Relaxed crystal structures

ReB2 (P63/mmc), relaxed in PBEsol:
{"group": "P6_3/mmc", "cell": {"a": 2.89, "c": 7.452}, "sites": [["Re", "2c", "1/3", "2/3", 0.25], ["B", "4f", "1/3", "2/3", 0.5482]]}

ReB2 (R-3m), relaxed in r2SCAN:
{"group": "R-3m", "cell": {"a": 2.904, "c": 33.6}, "sites": [["Re", "3a", 0, 0, 0], ["Re", "6c", 0, 0, 0.2224], ["B", "6c", 0, 0, 0.0666], ["B", "6c", 0, 0, 0.1562], ["B", "6c", 0, 0, 0.288]]}
